Relaxed structures from a DFT study of a free-standing (001) film of 8 cation layers cut from polar orthorhombic (Pca21) HfO2; polar axis c, 1×2 cell, with 1 × (O²⁻ added on the positive face and O²⁻ taken off on the negative face) per 52 Å² cell

They can include metastable forms, forms that only their symmetry keeps from distorting, and reference structures, such as a clean host or a free molecule. Many lattices were held, and may come from another functional. Learned potentials proposed many of the starting structures, and made any amorphous part.

A film (32 Hf and 64 O atoms), relaxed in r2SCAN+rVV10:
96
Lattice="5.0147 0 0 0 10.4495 0 0 0 34" pbc="T T F"
O 2.702 3.453 6.978
O 3.031 6.518 6.976
O 4.886 1.081 7.507
O 0.481 8.612 7.666
Hf 2.01 5.03 7.893
O 0.169 4.348 8.128
Hf 4.007 2.712 8.227
Hf 3.841 7.691 8.296
Hf 1.141 10.352 8.371
O 2.807 9.204 9.202
O 2.427 1.381 9.253
O 2.844 4.012 9.522
O 2.412 6.525 9.454
O 4.774 7.105 10.025
O 0.416 9.837 10.142
O 4.753 2.048 10.175
Hf 3.659 0.302 10.68
Hf 1.475 7.978 10.675
Hf 1.47 2.898 10.776
O 0.631 4.71 10.938
Hf 3.777 5.425 10.861
O 2.758 9.238 11.845
O 2.311 1.367 11.898
O 2.907 3.929 12.032
O 2.383 6.64 11.965
O 0.427 8.476 12.513
O 4.61 0.649 12.565
O 4.567 5.926 12.826
O 0.561 3.117 12.869
Hf 1.329 5.022 13.176
Hf 1.339 10.276 13.179
Hf 3.725 2.432 13.292
Hf 3.701 7.724 13.281
O 2.296 1.238 14.448
O 2.676 9.111 14.445
O 2.74 3.887 14.495
O 2.241 6.496 14.466
O 0.338 9.775 15.014
O 0.39 4.597 15.131
O 4.598 1.944 15.17
O 4.562 7.239 15.169
Hf 3.646 0.173 15.739
Hf 1.339 2.822 15.704
Hf 3.647 5.418 15.717
Hf 1.327 8.012 15.73
O 2.262 1.38 16.975
O 2.71 3.996 16.99
O 2.268 6.605 16.999
O 2.685 9.21 16.974
O 4.597 0.661 17.604
O 0.376 3.291 17.595
O 4.607 5.905 17.622
O 0.355 8.522 17.598
Hf 3.661 2.452 18.223
Hf 1.324 5.055 18.241
Hf 3.647 7.665 18.245
Hf 1.323 10.29 18.24
O 2.281 1.256 19.495
O 2.715 3.866 19.502
O 2.271 6.468 19.523
O 2.695 9.089 19.486
O 4.64 1.951 20.077
O 0.366 4.572 20.119
O 0.356 9.775 20.096
O 4.587 7.178 20.157
Hf 3.653 0.21 20.727
Hf 1.311 8.019 20.738
Hf 1.36 2.798 20.762
Hf 3.65 5.38 20.778
O 2.311 1.389 22.035
O 2.718 4.003 22.019
O 2.254 6.611 22.045
O 2.676 9.223 21.977
O 4.654 0.668 22.556
O 0.376 3.32 22.57
O 0.351 8.508 22.644
O 4.604 5.939 22.768
Hf 3.582 7.732 23.181
Hf 3.777 2.39 23.348
Hf 1.335 5.015 23.315
Hf 1.317 10.306 23.284
O 2.342 1.214 24.526
O 2.759 3.819 24.47
O 2.717 9.11 24.451
O 2.378 6.531 24.655
O 0.385 4.454 25.085
O 0.292 9.697 25.147
O 4.771 1.879 25.18
Hf 3.714 5.308 25.734
Hf 1.395 8.146 25.797
Hf 3.47 0.157 25.91
Hf 1.608 2.793 25.884
O 4.775 7.002 26.062
O 2.563 4.339 26.936
O 2.532 1.49 27.024
O 2.56 9.115 26.991

A film (32 Hf and 64 O atoms), relaxed in r2SCAN+rVV10:
96
Lattice="5.0147 0 0 0 10.4495 0 0 0 34" pbc="T T F"
O 2.683 3.466 6.982
O 3.008 6.533 6.977
O 4.877 1.103 7.503
O 0.459 8.631 7.663
Hf 1.992 5.044 7.897
O 0.148 4.368 8.129
Hf 3.992 2.727 8.228
Hf 3.824 7.704 8.296
Hf 1.123 10.367 8.372
O 2.787 9.215 9.203
O 2.413 1.392 9.255
O 2.827 4.023 9.526
O 2.396 6.537 9.456
O 4.759 7.116 10.024
O 0.398 9.848 10.142
O 4.74 2.058 10.173
Hf 3.643 0.314 10.682
Hf 1.459 7.99 10.676
Hf 1.454 2.909 10.779
O 0.615 4.721 10.938
Hf 3.761 5.438 10.862
O 2.742 9.25 11.847
O 2.296 1.379 11.902
O 2.891 3.942 12.038
O 2.367 6.652 11.966
O 0.41 8.489 12.515
O 4.596 0.662 12.566
O 4.553 5.939 12.826
O 0.544 3.128 12.869
Hf 1.312 5.032 13.178
Hf 1.323 10.288 13.182
Hf 3.709 2.443 13.296
Hf 3.685 7.735 13.282
O 2.661 9.123 14.447
O 2.28 1.248 14.453
O 2.722 3.895 14.504
O 2.226 6.505 14.463
O 0.321 9.786 15.014
O 0.372 4.605 15.134
O 4.585 1.953 15.172
O 4.547 7.247 15.169
Hf 3.63 0.185 15.744
Hf 1.32 2.831 15.712
Hf 3.628 5.427 15.719
Hf 1.313 8.022 15.729
O 2.247 1.392 16.979
O 2.691 4.006 17.006
O 2.252 6.611 16.992
O 2.671 9.221 16.976
O 4.581 0.678 17.612
O 0.355 3.297 17.609
O 4.594 5.91 17.616
O 0.341 8.537 17.588
Hf 3.635 2.462 18.237
Hf 3.638 7.673 18.235
Hf 1.303 10.3 18.243
Hf 1.303 5.062 18.25
O 2.258 1.267 19.497
O 2.69 3.867 19.531
O 2.264 6.48 19.498
O 2.688 9.098 19.49
O 4.606 1.968 20.115
O 0.352 4.57 20.145
O 4.598 7.176 20.118
O 0.339 9.793 20.091
Hf 3.621 0.199 20.745
Hf 1.322 8.032 20.73
Hf 1.321 2.795 20.777
Hf 3.628 5.412 20.764
O 2.268 1.394 22.011
O 2.271 6.619 22
O 2.679 9.235 22.017
O 2.698 4.015 22.075
O 4.608 0.702 22.578
O 0.349 8.525 22.569
O 0.388 3.303 22.704
O 4.608 5.907 22.671
Hf 3.655 7.726 23.226
Hf 3.667 2.434 23.275
Hf 1.313 5.083 23.316
Hf 1.226 10.245 23.321
O 2.327 6.543 24.444
O 2.267 1.229 24.453
O 2.686 9.091 24.512
O 2.768 3.894 24.633
O 4.637 1.882 25.101
O 4.735 7.197 25.144
O 0.283 9.779 25.21
O 0.424 4.554 25.34
Hf 1.362 2.676 25.629
Hf 3.661 5.596 25.661
Hf 3.448 0.192 25.864
Hf 1.579 8.023 25.906
O 2.465 1.766 26.915
O 2.494 6.47 26.948
O 2.546 9.334 27.023

A film (32 Hf and 64 O atoms), relaxed in r2SCAN+rVV10:
96
Lattice="5.0147 0 0 0 10.4495 0 0 0 34" pbc="T T F"
O 2.693 3.473 6.981
O 3.022 6.538 6.978
O 4.885 1.107 7.503
O 0.471 8.636 7.662
Hf 2.002 5.051 7.896
O 0.159 4.373 8.131
Hf 4.002 2.733 8.227
Hf 3.835 7.711 8.296
Hf 1.134 10.373 8.37
O 2.799 9.222 9.202
O 2.422 1.399 9.253
O 2.837 4.031 9.524
O 2.406 6.544 9.455
O 4.769 7.123 10.024
O 0.409 9.855 10.14
O 4.749 2.065 10.173
Hf 3.653 0.32 10.68
Hf 1.469 7.997 10.675
Hf 1.464 2.916 10.777
O 0.625 4.728 10.939
Hf 3.772 5.444 10.861
O 2.752 9.256 11.845
O 2.306 1.385 11.898
O 2.902 3.947 12.033
O 2.377 6.659 11.966
O 0.42 8.495 12.512
O 4.605 0.667 12.564
O 4.562 5.945 12.826
O 0.556 3.134 12.869
Hf 1.323 5.04 13.175
Hf 1.333 10.294 13.179
Hf 3.719 2.45 13.292
Hf 3.695 7.742 13.281
O 2.29 1.255 14.447
O 2.67 9.129 14.445
O 2.734 3.904 14.496
O 2.235 6.513 14.466
O 0.331 9.791 15.012
O 0.383 4.614 15.13
O 4.592 1.96 15.169
O 4.556 7.256 15.168
Hf 3.639 0.19 15.739
Hf 1.333 2.838 15.703
Hf 3.64 5.434 15.717
Hf 1.321 8.029 15.73
O 2.256 1.396 16.974
O 2.703 4.012 16.99
O 2.261 6.621 16.999
O 2.679 9.226 16.973
O 4.592 0.677 17.602
O 0.369 3.307 17.593
O 4.601 5.921 17.621
O 0.348 8.539 17.596
Hf 3.654 2.468 18.222
Hf 1.317 5.071 18.241
Hf 3.641 7.681 18.245
Hf 1.316 10.305 18.239
O 2.274 1.271 19.495
O 2.708 3.881 19.501
O 2.264 6.482 19.523
O 2.688 9.104 19.486
O 4.634 1.965 20.076
O 0.358 4.585 20.117
O 0.349 9.789 20.095
O 4.581 7.192 20.156
Hf 3.646 0.225 20.726
Hf 1.305 8.034 20.737
Hf 1.353 2.812 20.761
Hf 3.643 5.394 20.778
O 2.304 1.402 22.034
O 2.711 4.017 22.018
O 2.247 6.625 22.044
O 2.669 9.238 21.977
O 4.647 0.682 22.555
O 0.368 3.334 22.568
O 0.343 8.522 22.642
O 4.597 5.954 22.769
Hf 3.575 7.747 23.18
Hf 3.77 2.403 23.348
Hf 1.328 5.028 23.314
Hf 1.31 10.32 23.284
O 2.334 1.227 24.525
O 2.752 3.832 24.47
O 2.709 9.124 24.45
O 2.372 6.544 24.656
O 0.376 4.467 25.083
O 0.283 9.708 25.146
O 4.764 1.891 25.179
Hf 3.707 5.321 25.735
Hf 1.388 8.159 25.798
Hf 3.463 0.17 25.909
Hf 1.6 2.807 25.883
O 4.771 7.012 26.068
O 2.555 4.352 26.936
O 2.524 1.503 27.022
O 2.554 9.127 26.991

A film (32 Hf and 64 O atoms), relaxed in r2SCAN+rVV10:
96
Lattice="5.0147 0 0 0 10.4495 0 0 0 34" pbc="T T F"
O 2.681 3.472 6.981
O 3.008 6.538 6.977
O 4.873 1.106 7.504
O 0.458 8.635 7.662
Hf 1.99 5.05 7.896
O 0.146 4.373 8.129
Hf 3.99 2.733 8.228
Hf 3.822 7.709 8.296
Hf 1.121 10.372 8.371
O 2.785 9.22 9.205
O 2.411 1.398 9.255
O 2.825 4.029 9.525
O 2.394 6.542 9.455
O 4.758 7.121 10.024
O 0.396 9.853 10.141
O 4.738 2.063 10.174
Hf 3.642 0.319 10.682
Hf 1.457 7.996 10.676
Hf 1.453 2.913 10.779
O 0.613 4.725 10.94
Hf 3.759 5.443 10.862
O 2.74 9.255 11.849
O 2.295 1.383 11.902
O 2.89 3.945 12.034
O 2.365 6.658 11.965
O 0.409 8.494 12.514
O 4.596 0.667 12.565
O 4.55 5.945 12.827
O 0.543 3.132 12.872
Hf 1.31 5.038 13.176
Hf 1.321 10.293 13.183
Hf 3.707 2.448 13.295
Hf 3.682 7.742 13.283
O 2.28 1.253 14.453
O 2.721 3.902 14.495
O 2.222 6.514 14.462
O 2.66 9.128 14.455
O 0.319 9.792 15.015
O 0.372 4.611 15.133
O 4.58 1.957 15.174
O 4.547 7.256 15.167
Hf 3.629 0.188 15.748
Hf 1.321 2.835 15.706
Hf 3.626 5.435 15.714
Hf 1.308 8.031 15.734
O 2.246 1.393 16.98
O 2.692 4.009 16.988
O 2.25 6.621 16.989
O 2.669 9.229 16.993
O 4.585 0.676 17.618
O 0.356 3.298 17.598
O 4.587 5.924 17.61
O 0.338 8.546 17.598
Hf 3.636 2.463 18.229
Hf 1.3 5.071 18.231
Hf 3.634 7.683 18.242
Hf 1.303 10.302 18.261
O 2.266 1.264 19.496
O 2.688 3.877 19.495
O 2.253 6.494 19.498
O 2.687 9.1 19.526
O 4.598 1.954 20.115
O 0.336 4.574 20.088
O 4.603 7.201 20.116
O 0.353 9.801 20.147
Hf 1.319 2.815 20.728
Hf 3.618 5.427 20.744
Hf 3.628 0.195 20.764
Hf 1.322 8.022 20.777
O 2.269 1.399 21.999
O 2.676 4.016 22.019
O 2.267 6.624 22.012
O 2.697 9.244 22.072
O 0.346 3.307 22.568
O 4.608 5.933 22.577
O 4.606 0.687 22.671
O 0.388 8.533 22.704
Hf 3.652 2.507 23.226
Hf 1.224 5.025 23.322
Hf 3.666 7.663 23.274
Hf 1.312 10.313 23.314
O 2.324 1.323 24.442
O 2.684 3.871 24.513
O 2.266 6.458 24.453
O 2.766 9.124 24.631
O 4.733 1.978 25.144
O 4.636 7.111 25.101
O 0.281 4.559 25.209
O 0.422 9.784 25.338
Hf 1.361 7.906 25.628
Hf 3.659 0.376 25.659
Hf 1.577 2.802 25.906
Hf 3.446 5.421 25.865
O 2.493 1.25 26.947
O 2.463 6.997 26.915
O 2.544 4.114 27.023

A film (32 Hf and 64 O atoms), relaxed in r2SCAN+rVV10:
96
Lattice="5.0147 0 0 0 10.4495 0 0 0 34.1" pbc="T T F"
O 2.689 3.462 7.005
O 3.017 6.527 7.002
O 4.877 1.093 7.53
O 0.466 8.623 7.69
Hf 1.997 5.039 7.921
O 0.155 4.359 8.157
Hf 3.995 2.721 8.254
Hf 3.829 7.699 8.322
Hf 1.128 10.362 8.396
O 2.793 9.211 9.23
O 2.416 1.389 9.277
O 2.831 4.02 9.55
O 2.4 6.533 9.48
O 4.763 7.112 10.05
O 4.741 2.055 10.2
O 0.403 9.845 10.166
Hf 3.646 0.31 10.705
Hf 1.462 7.987 10.7
Hf 1.457 2.906 10.803
Hf 3.764 5.434 10.888
O 0.618 4.718 10.967
O 2.299 1.375 11.923
O 2.745 9.247 11.874
O 2.371 6.649 11.99
O 2.895 3.937 12.059
O 0.413 8.484 12.535
O 4.599 0.657 12.589
O 0.549 3.123 12.895
O 4.553 5.935 12.855
Hf 1.315 5.03 13.202
Hf 1.325 10.283 13.205
Hf 3.712 2.439 13.317
Hf 3.687 7.734 13.307
O 2.284 1.243 14.471
O 2.727 3.892 14.523
O 2.226 6.506 14.488
O 2.662 9.117 14.48
O 0.324 9.779 15.033
O 4.585 1.949 15.196
O 0.379 4.601 15.154
O 4.551 7.25 15.193
Hf 1.327 2.825 15.729
Hf 3.634 5.426 15.736
Hf 3.634 0.176 15.764
Hf 1.312 8.021 15.761
O 2.253 1.38 16.997
O 2.705 4.002 17.025
O 2.259 6.613 17.013
O 2.672 9.225 17.02
O 4.602 0.657 17.618
O 0.374 3.289 17.614
O 4.604 5.917 17.615
O 0.348 8.539 17.638
Hf 3.653 2.446 18.236
Hf 1.305 5.066 18.255
Hf 3.637 7.671 18.263
Hf 1.317 10.295 18.289
O 2.307 1.241 19.5
O 2.27 6.475 19.523
O 2.729 3.858 19.571
O 2.695 9.077 19.564
O 4.662 1.901 20.039
O 0.353 4.576 20.087
O 4.617 7.177 20.105
O 0.391 9.794 20.24
Hf 1.318 2.793 20.728
Hf 3.655 0.218 20.79
Hf 3.634 5.41 20.789
Hf 1.313 7.988 20.798
O 2.297 1.41 21.986
O 2.29 6.634 22.006
O 2.717 9.222 22.109
O 2.675 4.035 22.244
O 0.281 3.262 22.411
O 4.656 6.025 22.524
O 4.61 0.768 22.678
O 0.326 8.571 22.878
Hf 1.357 10.38 23.176
Hf 1.149 4.98 23.346
Hf 3.573 7.612 23.33
Hf 3.702 2.552 23.451
O 2.225 1.238 24.454
O 2.173 6.444 24.451
O 4.697 4.155 24.561
O 2.453 9.123 24.789
O 2.23 3.92 25.083
O 4.585 6.84 25.132
O 4.573 1.656 25.251
Hf 1.171 7.825 25.797
Hf 3.29 0.292 25.939
Hf 3.492 5.337 25.977
Hf 0.868 2.865 26.141
O 4.922 9.428 26.21
O 2.119 1.498 27.027
O 2.247 6.661 26.975
O 4.72 4.17 27.098

A film (32 Hf and 64 O atoms), relaxed in r2SCAN+rVV10:
96
Lattice="5.0147 0 0 0 10.4495 0 0 0 34" pbc="T T F"
O 3.01 1.321 6.978
O 2.683 8.705 6.981
O 4.874 6.339 7.506
O 0.461 3.417 7.67
Hf 1.991 10.283 7.897
O 0.148 9.605 8.13
Hf 3.991 7.966 8.229
Hf 3.822 2.493 8.298
Hf 1.123 5.156 8.375
O 2.788 4.005 9.205
O 2.411 6.632 9.256
O 2.394 1.326 9.456
O 2.826 9.263 9.526
O 4.757 1.906 10.028
O 0.399 4.639 10.146
O 4.738 7.298 10.175
Hf 1.457 2.78 10.677
Hf 3.642 5.553 10.683
Hf 1.453 8.148 10.78
Hf 3.76 0.227 10.863
O 0.613 9.959 10.94
O 2.741 4.039 11.848
O 2.295 6.618 11.903
O 2.365 1.442 11.967
O 2.889 9.18 12.038
O 0.41 3.277 12.517
O 4.594 5.901 12.568
O 4.55 0.728 12.827
O 0.542 8.367 12.871
Hf 1.321 5.078 13.183
Hf 1.31 10.271 13.178
Hf 3.683 2.525 13.283
Hf 3.707 7.682 13.296
O 2.66 3.913 14.448
O 2.224 1.295 14.464
O 2.278 6.488 14.454
O 2.72 9.134 14.504
O 0.32 4.576 15.015
O 0.37 9.845 15.135
O 4.545 2.037 15.17
O 4.582 7.193 15.173
Hf 3.626 0.217 15.719
Hf 1.311 2.813 15.73
Hf 3.628 5.424 15.745
Hf 1.318 8.071 15.712
O 2.25 1.402 16.993
O 2.669 4.011 16.977
O 2.245 6.632 16.979
O 2.689 9.246 17.006
O 4.592 0.7 17.617
O 0.34 3.327 17.589
O 4.578 5.918 17.614
O 0.353 8.537 17.61
Hf 3.637 2.464 18.235
Hf 1.301 5.091 18.243
Hf 3.633 7.703 18.237
Hf 1.301 10.302 18.251
O 2.262 1.271 19.498
O 2.686 3.89 19.49
O 2.256 6.508 19.497
O 2.689 9.108 19.532
O 4.596 1.968 20.118
O 0.338 4.585 20.092
O 4.603 7.21 20.116
O 0.351 9.812 20.146
Hf 1.32 2.823 20.73
Hf 3.619 5.44 20.744
Hf 3.627 0.203 20.764
Hf 1.319 8.035 20.777
O 2.269 1.41 22
O 2.677 4.026 22.017
O 2.266 6.634 22.01
O 2.696 9.255 22.075
O 0.348 3.316 22.568
O 4.607 5.943 22.577
O 4.606 0.698 22.671
O 0.387 8.544 22.704
Hf 3.653 2.518 23.226
Hf 1.225 5.036 23.321
Hf 3.665 7.674 23.274
Hf 1.311 10.324 23.316
O 2.325 1.334 24.443
O 2.685 3.883 24.512
O 2.265 6.469 24.452
O 2.766 9.135 24.633
O 4.733 1.989 25.144
O 4.635 7.123 25.1
O 0.281 4.57 25.208
O 0.422 9.795 25.339
Hf 1.36 7.917 25.628
Hf 3.659 0.388 25.66
Hf 1.577 2.814 25.905
Hf 3.446 5.433 25.863
O 2.493 1.262 26.947
O 2.463 7.007 26.914
O 2.544 4.126 27.022
